Relaxed point defects in CeO2 (Fm-3m)

Each is one defect in a periodic cell, named by the atoms that it adds and removes. Nearby atoms may have rearranged, and its site needn't be the most stable one. Unless it was free, the lattice is the bulk crystal's, which may come from another functional.

One interstitial Ce atom (Ce21O40, charge +2, atomic moments summing to 1.9 μB), loosely relaxed in HSE06:
61
Lattice="-2.7188 5.4376 8.1563 8.1563 5.4376 2.7188 -8.1563 5.4376 -2.7188" pbc="T T T"
O -6.798 6.794 -1.42
O -4.108 6.796 -1.356
O -4.07 4.096 -1.278
Ce -2.724 2.716 -0.001
Ce -5.436 5.473 0.044
Ce -2.724 8.154 -0.002
O -1.343 4.077 1.299
O 1.361 4.074 1.302
O -6.814 6.787 1.332
O -3.999 6.762 1.341
O -1.338 6.792 1.338
O -3.999 9.544 1.34
O -1.335 9.516 1.335
O -4.057 4.073 1.395
O 4.047 4.075 1.366
O 1.336 6.76 1.417
O 4.088 6.772 1.439
O 1.335 9.547 1.416
Ce 0.012 2.711 2.41
Ce -2.671 5.393 2.722
Ce -5.158 8.15 2.727
Ce -8.129 8.185 2.736
Ce -0.033 8.159 2.664
Ce -2.671 10.913 2.723
Ce 2.722 5.398 2.764
O 6.812 6.791 4.018
O -9.559 9.52 4.05
O -1.367 4.067 4.054
O 1.349 4.094 4.059
O -4.002 6.754 4.111
O -1.334 6.829 4.063
O 1.373 6.835 4.091
O 4.095 6.798 4.112
O -6.806 9.542 4.103
O -1.338 9.483 4.06
O 1.379 9.485 4.088
O -4.003 9.552 4.113
O -4.127 12.234 4.082
O -1.372 12.236 4.058
Ce 0.004 5.764 5.431
Ce 2.764 8.16 5.401
Ce 0.002 10.579 5.431
Ce -5.486 10.828 5.438
Ce -3.017 13.587 5.422
Ce -2.766 8.158 5.474
O -4.088 6.792 6.785
O -1.362 6.829 6.778
O 1.347 6.834 6.795
O -4.09 9.517 6.784
O -1.365 9.487 6.784
O 1.351 9.484 6.8
O 4.031 9.51 6.799
O -4.143 12.233 6.78
O -1.402 12.228 6.766
O 1.348 12.21 6.812
Ce -2.716 10.919 8.104
Ce -2.716 16.263 8.102
Ce 0.043 8.159 8.193
Ce 2.672 10.917 8.155
Ce -0.014 13.587 8.429
O 4.014 9.509 9.497

One interstitial Ce atom (Ce21O40), loosely relaxed in HSE06:
61
Lattice="-2.7188 5.4376 8.1563 8.1563 5.4376 2.7188 -8.1563 5.4376 -2.7188" pbc="T T T"
O -6.784 6.779 -1.411
O -4.081 4.088 -1.296
O -4.103 6.797 -1.343
Ce -2.719 2.717 -0.004
Ce -5.448 5.475 0.047
Ce -2.718 8.155 -0.003
O -1.354 4.087 1.289
O 1.373 4.093 1.309
O -1.337 6.797 1.337
O -1.337 9.513 1.337
O -4.057 4.075 1.379
O 4.055 4.076 1.377
O -6.781 6.802 1.366
O -4.011 6.784 1.362
O 1.344 6.777 1.406
O 4.074 6.784 1.424
O -4.01 9.525 1.361
O 1.346 9.532 1.405
Ce 0.014 2.716 2.468
Ce -2.669 5.397 2.726
Ce -8.154 8.161 2.714
Ce -5.189 8.154 2.728
Ce -0.03 8.157 2.68
Ce -2.669 10.914 2.726
Ce 2.709 5.397 2.767
O 6.801 6.785 4.007
O -1.349 4.073 4.062
O 1.374 4.074 4.087
O -4.03 6.779 4.089
O -1.357 6.832 4.052
O 1.383 6.832 4.077
O 4.098 6.796 4.099
O -9.53 9.507 4.066
O -6.808 9.51 4.09
O -4.031 9.53 4.09
O -1.359 9.481 4.051
O 1.384 9.481 4.077
O -4.127 12.215 4.061
O -1.349 12.24 4.062
Ce 0.001 5.682 5.434
Ce 2.755 8.157 5.404
Ce 0 10.631 5.436
Ce -5.487 10.835 5.425
Ce -2.971 13.591 5.42
Ce -2.753 8.157 5.466
O -4.097 6.797 6.77
O -1.382 6.831 6.792
O 1.357 6.832 6.817
O -4.097 9.513 6.77
O -1.383 9.481 6.794
O 1.358 9.481 6.818
O 4.03 9.533 6.78
O -4.146 12.223 6.79
O -1.372 12.243 6.784
O 1.35 12.243 6.808
Ce -2.709 10.914 8.103
Ce 2.668 10.913 8.143
Ce -2.708 16.27 8.103
Ce 0.032 8.157 8.189
Ce -0.014 13.591 8.406
O 4.011 9.526 9.508
